Relaxed surfaces of U2ScNi9 (R3m)

Miller indices refer to the conventional cell with roughly a = 4.9 Å, c = 23.9 Å. A slab's termination, or an adsorbate's site, needn't be the most stable one. Unless it was free, the lattice is the bulk crystal's, which may come from another functional.

A (0001) slab (18 Ni, 2 Sc and 4 U atoms, net moment 5.9 μB), relaxed in r2SCAN with the first 11 atoms held:
24
Lattice="4.8506 0 0 -2.4253 4.2007 0 0 0 29.3282" pbc="T T F"
Ni 0 0 11.68
U 2.425 1.4 12.29
Ni 0 1.411 13.659
Ni -1.203 3.495 13.659
Ni 1.203 3.495 13.659
Ni 0 0 15.672
U 2.425 1.4 15.709
Ni 0 2.8 15.67
Ni 0 1.391 17.682
Ni -1.22 3.505 17.682
Ni 1.22 3.505 17.682
Ni 0 0 7.744
U 0 2.8 7.694
Ni 2.425 1.4 7.759
Ni 1.217 0.703 9.726
Ni 3.633 0.703 9.726
Ni 2.425 2.795 9.726
Sc 0 2.8 11.03
Sc 2.425 1.4 18.982
Ni 0 2.8 19.599
U 0 0 20.445
Ni 2.425 0.019 21.504
Ni 1.229 2.091 21.504
Ni 3.622 2.091 21.504

A (0001) slab (18 Ni, 2 Sc and 4 U atoms, net moment 6.5 μB), relaxed in r2SCAN with the first 9 atoms held:
24
Lattice="4.8506 0 0 -2.4253 4.2007 0 0 0 30.6758" pbc="T T F"
Ni 0 1.391 13.712
Ni -1.22 3.505 13.712
Ni 1.22 3.505 13.712
Sc 2.425 1.4 15.006
Ni 0 2.8 15.67
U 0 0 16.28
Ni 2.425 0.011 17.648
Ni 1.222 2.095 17.648
Ni 3.628 2.095 17.648
Ni 0 0 7.818
U 2.425 1.4 8.171
Ni 0 1.411 9.715
Ni -1.204 3.495 9.715
Ni 1.204 3.495 9.715
Ni 0 0 11.718
U 2.425 1.4 11.688
Ni 0 2.8 11.709
U 0 0 19.685
Ni 2.425 1.4 19.666
Ni 0 2.8 19.662
Ni -1.212 2.101 21.644
Ni 1.212 2.101 21.644
Ni 0 4.2 21.644
Sc 0 0 22.816

A (10-11) slab (27 Ni, 3 Sc and 6 U atoms, net moment 8.7 μB), relaxed in r2SCAN with the first 12 atoms held:
36
Lattice="4.8506 0 0 -2.4253 8.0819 0 0 0 27.0253" pbc="T T F"
Sc 2.425 7.245 11.847
Ni 0 5.972 12.08
U 2.425 4.028 12.413
Ni 0 2.007 12.757
U 2.425 0.661 13.006
Ni 0 4.234 13.799
Ni -1.205 6.334 14.136
Ni 1.205 6.334 14.136
Ni 0 0.302 14.49
Ni 1.222 2.373 14.843
Ni 3.628 2.373 14.843
Ni 2.425 4.474 15.178
Sc 0 6.529 7.68
Ni 2.425 5.42 7.979
U 0 3.264 8.392
Ni 2.425 1.217 8.582
U 2.425 8.005 8.854
Ni 2.425 3.503 9.605
Ni -1.207 5.583 10.003
Ni 1.207 5.583 10.003
Ni 0 7.645 10.335
Ni 1.197 1.652 10.664
Ni 3.653 1.652 10.664
Ni 0 3.746 11.083
Sc 0 8.048 15.993
Ni 2.425 6.687 16.196
U 0 4.723 16.463
Ni 2.425 2.756 16.873
U 0 1.362 17.471
Ni 2.425 5.028 17.991
Ni -1.206 7.1 18.168
Ni 1.206 7.1 18.168
Ni 2.425 1.036 18.563
Ni 0 5.152 18.848
Ni 1.206 3.12 18.883
Ni 3.645 3.12 18.883

A (01-12) slab (27 Ni, 3 Sc and 6 U atoms, net moment 9.7 μB), relaxed in r2SCAN with the first 12 atoms held:
36
Lattice="4.8506 0 0 0 8.438 0 0 0 26.6449" pbc="T T F"
Ni 0 3.625 11.673
Sc 2.425 4.848 12.094
Ni 0 1.267 12.318
Ni 1.222 7.572 12.316
Ni 3.628 7.572 12.316
Ni 2.425 0.8 13.638
Ni 1.205 2.932 13.642
Ni 3.646 2.932 13.642
U 0 5.585 13.838
Ni 2.425 6.88 14.281
U 0 0.373 14.972
Ni 2.425 4.545 14.956
Ni 2.425 5.469 8.034
Sc 0 6.309 8.086
Ni 1.233 0.337 8.435
Ni 3.618 0.337 8.435
Ni 2.425 2.48 8.69
Ni 0 2.169 9.538
Ni 1.224 4.291 9.689
Ni 3.627 4.291 9.689
U 2.425 7.077 9.928
Ni 0 8.286 10.354
U 2.425 1.757 11.03
Ni 0 5.934 10.95
Ni 2.425 2.256 15.641
Sc 0 3.517 16.124
Ni 2.425 8.32 16.185
Ni 1.218 6.146 16.295
Ni 3.632 6.146 16.295
Ni 1.202 1.488 17.557
Ni 3.648 1.488 17.557
Ni 0 7.842 17.563
U 2.425 3.936 18.175
Ni 0 5.504 18.261
U 2.425 7.352 18.625
Ni 0 3.18 18.73

A (02-21) slab (45 Ni, 5 Sc and 10 U atoms, net moment 16.8 μB), relaxed in r2SCAN with the first 20 atoms held:
60
Lattice="4.8506 0 0 -2.4253 15.9808 0 0 0 25.5336" pbc="T T F"
U 2.425 2.97 10.853
Ni 0 4.934 11.034
Ni -1.205 12.926 11.021
Ni 1.205 12.926 11.021
Sc 2.425 6.224 11.139
Ni 2.425 10.86 11.547
Ni 2.425 14.814 11.895
Ni 0 2.81 12.244
U 0 7.37 12.645
Ni 1.222 0.743 12.771
Ni 3.628 0.743 12.771
Ni 2.425 8.735 12.754
U 0 10.776 12.945
Ni 1.205 4.751 13.114
Ni 3.646 4.751 13.114
Ni 2.425 12.741 13.127
Sc 0 14.031 13.231
Ni 2.425 2.685 13.639
Ni 2.425 6.64 13.987
Ni 2.425 10.617 14.337
Ni 0 15.077 8.023
U 2.425 7.589 8.282
Ni 2.425 3.14 8.46
Ni 0 9.165 8.624
Ni 1.221 1.051 8.677
Ni 3.63 1.051 8.677
U 2.425 11.001 8.879
Sc 2.425 14.434 8.871
Ni 1.25 5.144 9.015
Ni 3.6 5.144 9.015
Ni 0 12.984 8.952
Ni 0 3.052 9.322
Ni 0 7.037 9.762
Ni 0 10.965 10.223
U 0 15.532 10.513
Ni 0 0.947 10.682
Ni -1.239 8.899 10.654
Ni 1.239 8.899 10.654
Ni 2.425 0.549 14.843
U 2.425 15.228 14.77
Ni -1.225 8.517 14.899
Ni 1.225 8.517 14.899
U 0 2.646 14.962
Ni 2.425 4.561 15.177
Ni -1.231 12.545 15.237
Ni 1.231 12.545 15.237
Sc 0 5.971 15.332
Ni 0 10.456 15.699
Ni 0 14.405 16.166
Ni 2.425 2.471 16.52
Ni 1.173 0.354 16.864
Ni 3.678 0.354 16.864
Ni 0 8.314 16.928
U 2.425 10.252 16.984
Ni 1.191 4.524 17.167
Ni 3.66 4.524 17.167
Ni 0 12.255 17.249
Ni 0 2.409 17.349
U 2.425 6.829 17.253
Sc 2.425 13.725 17.43

A (01-15) slab (36 Ni, 4 Sc and 8 U atoms, net moment 12.5 μB), relaxed in r2SCAN with the first 19 atoms held:
48
Lattice="4.8506 0 0 2.4253 10.6006 0 0 0 27.8097" pbc="T T F"
U 4.851 2.226 11.533
Ni 4.851 6.615 11.664
Ni 4.851 9.043 11.947
Ni 2.425 0.843 12.182
Ni 2.425 3.261 12.429
Ni 2.425 5.689 12.714
Sc 2.425 10.021 12.795
Ni 3.646 7.665 13.514
Ni 6.056 7.665 13.514
U 4.851 4.794 13.791
Ni 1.203 1.863 14.018
Ni 3.648 1.863 14.018
U 4.851 10.053 14.687
Ni 2.425 3.841 14.818
Ni 2.425 6.269 15.101
Ni 2.425 8.67 15.336
Ni 4.851 0.487 15.583
Ni 4.851 2.914 15.868
Sc 4.851 7.247 15.949
Ni 3.606 7.281 7.866
Ni 6.095 7.281 7.866
U 2.426 5.044 8.179
Ni 2.426 9.199 8.759
Ni 4.851 1.259 8.978
Ni 4.85 3.584 9.059
Ni 4.851 6.005 9.341
Sc 2.426 2.107 9.546
Ni 4.851 8.511 9.513
Ni 3.624 10.407 10.403
Ni 6.077 10.407 10.403
U 2.425 7.514 10.641
Ni 1.238 4.626 10.843
Ni 3.612 4.626 10.842
Ni 1.234 4.878 16.71
Ni 3.617 4.885 16.713
U 2.437 2.079 16.944
Ni 3.639 9.667 17.181
Ni 6.06 9.693 17.189
Ni 4.871 1.12 17.84
U 2.433 7.275 17.88
Ni 4.847 3.544 18.279
Ni 4.859 5.934 18.484
Ni 4.865 8.289 18.745
Ni 2.383 0.097 19.033
Sc 2.414 4.414 19.281
Ni 1.235 2.083 19.64
Ni 3.577 2.077 19.605
U 2.369 10.095 19.895

A (11-26) slab (45 Ni, 5 Sc and 10 U atoms, net moment 17 μB), relaxed in r2SCAN with the first 16 atoms held:
60
Lattice="8.4015 0 0 2.8005 9.3212 0 0 0 25.7977" pbc="T T F"
U 2.8 4.215 11.14
Ni 8.393 0.76 11.875
Ni 7.012 5.383 11.852
Sc 4.201 1.865 12.548
Ni 2.105 0.125 12.917
Ni 6.305 0.133 12.904
Ni 1.4 2.432 12.893
Ni 4.895 4.747 12.896
Ni 9.096 4.757 12.879
U 2.8 7.134 12.919
Ni 5.601 7.103 12.9
Ni 8.401 7.101 12.899
U 7.001 2.953 13.211
Ni 2.812 4.121 13.923
Ni 6.992 8.819 13.946
Sc 8.401 0.603 14.619
Ni 7.035 8.21 8.21
Sc 4.11 4.466 8.415
U 8.428 0.122 8.743
Ni 6.018 0.393 8.724
Ni 2.445 0.305 8.813
Ni 6.324 2.797 8.784
U 7.121 5.586 8.798
Ni 4.994 7.158 8.797
Ni 9.134 7.302 8.831
Ni 2.065 2.712 8.911
Ni 9.749 4.917 8.861
Ni 4.213 1.938 9.703
Ni 2.846 6.568 9.787
Sc 8.35 3.154 10.45
Ni 6.313 1.394 10.844
Ni 5.568 3.697 10.786
Ni 4.927 5.99 10.811
U 7.017 8.383 10.813
Ni 2.128 1.383 10.867
Ni 9.091 6.031 10.852
Ni 4.186 8.315 10.865
Ni 9.856 8.349 10.884
Ni 4.879 3.456 14.92
Ni 9.064 3.504 14.927
Ni 4.158 5.828 14.934
Ni 9.817 5.878 14.919
Ni 4.924 8.165 14.94
Ni 5.636 1.143 15.008
U 6.983 5.876 15.001
Ni 9.093 8.204 14.987
U 2.841 1.732 15.364
Ni 2.791 7.614 15.987
Ni 6.989 2.903 16.075
Sc 6.931 8.609 16.848
Ni 0.733 2.19 16.89
Ni 4.883 6.908 16.95
Ni 4.27 9.276 16.897
Ni 4.838 2.098 16.998
Ni 5.214 4.519 17
Ni 8.718 4.562 17.007
Ni 9.068 6.993 16.992
U 2.751 4.821 17.111
U 7.133 0.294 17.502
Ni 6.979 6.061 17.559

A (01-18) slab (45 Ni, 5 Sc and 10 U atoms, net moment 15.6 μB), relaxed in r2SCAN with the first 21 atoms held:
60
Lattice="4.8506 0 0 0 13.7419 0 0 0 27.5601" pbc="T T F"
U 2.425 5.455 11.795
Ni 2.425 12.297 11.755
Sc 0 10.771 12.025
Ni 1.22 8.313 12.184
Ni 3.63 8.313 12.184
Ni 2.425 0.852 12.551
Ni 0 4.292 12.576
Ni 2.425 3.149 13.385
Ni 0 6.59 13.408
Ni 1.203 12.868 13.777
Ni 3.648 12.868 13.777
U 2.425 10.368 13.875
U 0 2.03 14.229
Ni 0 8.873 14.188
Sc 2.425 7.347 14.458
Ni 1.205 4.889 14.617
Ni 3.646 4.889 14.617
Ni 2.425 0.868 15.01
Ni 0 11.169 14.984
Ni 2.425 3.166 15.842
Ni 0 13.467 15.819
Ni 0 10.644 8.072
Ni 2.425 9.921 8.632
Ni 0 13.422 8.745
U 2.425 3.592 8.828
Ni 1.26 5.903 9.066
Ni 3.59 5.903 9.066
Ni 0 1.945 9.324
U 0 8.656 9.324
Sc 2.425 0.389 9.466
Ni 1.21 11.676 9.796
Ni 3.641 11.676 9.796
Ni 0 4.245 10.131
Ni 2.425 7.762 10.099
Ni 0 6.598 10.97
Ni 2.425 10.014 11.022
Ni 1.241 2.562 11.312
Ni 3.609 2.562 11.312
U 0 0.119 11.379
Ni 1.219 9.431 16.195
Ni 3.631 9.431 16.195
U 0 6.887 16.288
Ni 2.425 5.446 16.631
U 2.425 12.4 16.659
Sc 0 3.856 16.954
Ni 1.24 1.443 17.089
Ni 3.611 1.443 17.089
Ni 0 11.191 17.371
Ni 2.425 7.79 17.466
Ni 2.425 10.086 18.196
Ni 0 13.495 18.278
Ni 1.18 6.102 18.575
Ni 3.671 6.102 18.575
U 0 8.943 18.886
U 2.425 3.61 18.978
Ni 0 2.004 19.051
Ni 1.248 11.794 19.296
Ni 3.602 11.794 19.296
Sc 2.425 0.416 19.437
Ni 0 4.294 19.561

A (10-14) slab (27 Ni, 3 Sc and 6 U atoms, net moment 9.3 μB), relaxed in r2SCAN with the first 12 atoms held:
36
Lattice="4.8506 0 0 0 9.7328 0 0 0 25.3142" pbc="T T F"
U 2.425 2.362 11.145
Ni 2.425 6.737 11.491
Ni 2.425 9.193 11.485
Ni 1.222 4.693 12.08
Ni 3.628 4.693 12.08
Ni 0 2.668 12.642
U 0 7.575 12.613
Ni 1.22 0.662 13.192
Ni 3.63 0.662 13.192
Ni 2.425 5.892 13.784
Ni 2.425 8.351 13.78
Sc 2.425 2.932 14.169
U 0 9.342 7.709
Ni 0 6.735 8.143
Ni 0 4.332 8.232
Ni 1.2 2.192 8.725
Ni 3.651 2.192 8.725
U 2.425 5.278 9.067
Ni 2.425 0.216 9.167
Ni 1.202 7.979 9.797
Ni 3.648 7.979 9.797
Ni 0 3.47 10.367
Ni 0 5.933 10.394
Sc 0 0.524 10.681
U 0 4.816 14.59
Ni 0 1.878 14.905
Ni 0 9.137 14.874
Ni 1.207 7.11 15.528
Ni 3.643 7.11 15.528
U 2.425 0.133 16.133
Ni 2.425 5.128 16.131
Ni 1.204 3.158 16.534
Ni 3.647 3.158 16.534
Ni 0 1.078 17.058
Ni 0 8.464 17.105
Sc 0 5.682 17.42

A (11-20) slab (45 Ni, 5 Sc and 10 U atoms, net moment 17.3 μB), relaxed in r2SCAN with the first 24 atoms held:
60
Lattice="8.4015 0 0 2.8005 7.9597 0 0 0 26.3435" pbc="T T F"
Ni 4.212 1.3 11.358
Ni 2.8 3.314 11.358
Ni 5.601 3.312 11.358
U 8.401 3.351 11.358
Ni 4.192 5.323 11.358
Sc 8.401 6.618 11.358
Ni 5.601 7.281 11.358
U 2.8 7.891 11.358
Ni 2.095 1.3 12.58
Ni 6.295 1.3 12.561
Ni 2.105 5.323 12.563
Ni 6.305 5.323 12.578
Ni 8.413 1.3 13.783
Ni 1.4 3.312 13.783
Ni 7.001 3.314 13.783
U 4.201 3.351 13.783
Ni 8.393 5.323 13.783
Sc 4.201 6.618 13.783
Ni 9.802 7.281 13.783
U 7.001 7.891 13.783
Ni 2.095 1.3 14.986
Ni 6.295 1.3 15.005
Ni 2.105 5.323 15.003
Ni 6.305 5.323 14.988
Ni 2.347 1.286 7.921
Ni 6.134 1.385 7.898
Ni 2.237 5.151 7.9
Ni 6.111 5.291 7.897
U 7.126 7.764 8.622
Sc 4.099 6.746 8.732
Ni 9.798 7.252 8.935
Ni 8.429 1.252 8.984
Ni 1.322 3.262 9.031
Ni 7.057 3.304 9.047
U 4.191 3.366 9.004
Ni 8.379 5.306 8.983
Ni 2.117 1.275 10.167
Ni 6.297 1.26 10.184
Ni 2.102 5.324 10.168
Ni 6.289 5.335 10.159
U 8.391 3.38 16.134
U 8.408 0.042 16.185
Ni 4.21 1.269 16.179
Ni 2.778 3.282 16.164
Ni 5.61 3.316 16.159
Ni 4.187 5.317 16.191
Sc 8.393 6.632 16.161
Ni 5.608 7.272 16.263
Ni 6.172 1.338 17.504
Ni 2.179 5.276 17.475
Ni 6.172 5.34 17.57
Ni 2.305 1.24 17.652
Ni 8.425 1.212 18.39
Ni 1.232 3.27 18.357
U 4.203 3.342 18.352
Ni 7.164 3.306 18.375
Ni 8.37 5.353 18.389
Ni 9.755 7.261 18.421
Sc 4.073 6.712 18.556
U 7.149 7.829 18.725

A (11-23) slab (45 Ni, 5 Sc and 10 U atoms, net moment 16.8 μB), relaxed in r2SCAN with the first 24 atoms held:
60
Lattice="8.4015 0 0 -1.4002 8.321 0 0 0 26.6427" pbc="T T F"
U 0 1.792 11.398
Ni 2.8 1.756 11.387
Ni 5.601 1.754 11.386
Ni 4.192 3.679 11.973
Ni 0.695 7.795 11.969
Ni 4.895 7.801 11.951
Sc 0 4.917 12.35
Ni 5.601 5.551 12.543
U 2.8 6.135 12.721
Ni 2.105 3.327 13.125
Ni 6.305 3.323 13.14
Ni 7.012 7.444 13.12
Ni 1.4 1.047 13.706
Ni 7.001 1.049 13.707
U 4.201 1.085 13.718
Ni -0.009 2.972 14.293
Ni 0.695 7.094 14.271
Ni 4.895 7.088 14.289
Sc 4.201 4.21 14.67
Ni 1.4 4.844 14.863
U 7.001 5.428 15.041
Ni 6.305 2.62 15.445
Ni 2.812 6.737 15.44
Ni 2.105 2.616 15.46
Sc -0.094 6.114 7.821
U 2.88 7.545 8.046
Ni 5.639 6.798 8.197
Ni 2.195 4.805 8.526
Ni 6.196 4.606 8.606
Ni 0.021 0.415 8.652
Ni 1.342 2.416 9.116
Ni 7.09 2.406 9.17
U 4.19 2.508 9.196
Ni 2.239 0.201 9.45
Ni 6.169 0.236 9.545
Ni -0.001 4.372 9.605
Sc 4.191 5.628 10.094
Ni 1.381 6.267 10.196
U 6.992 6.941 10.431
Ni 2.1 4.014 10.797
Ni 6.346 4.006 10.836
Ni 2.806 8.137 10.813
Ni 2.826 0.339 15.97
Ni 5.583 0.327 15.987
U -0.002 0.416 16.041
Ni 4.886 6.316 16.524
Ni 4.205 2.285 16.578
Ni 0.712 6.326 16.56
Ni 5.676 4.146 17.164
Sc -0.112 3.575 17.293
Ni 2.071 1.925 17.71
Ni 6.292 1.863 17.706
Ni 7.027 6.147 17.736
U 2.997 4.238 17.762
U 2.802 8.03 18.173
Ni 0.421 7.908 18.303
Ni 5.206 7.906 18.281
Ni 0.005 1.145 18.455
Ni 1.129 5.614 18.689
Ni 4.638 5.667 18.754
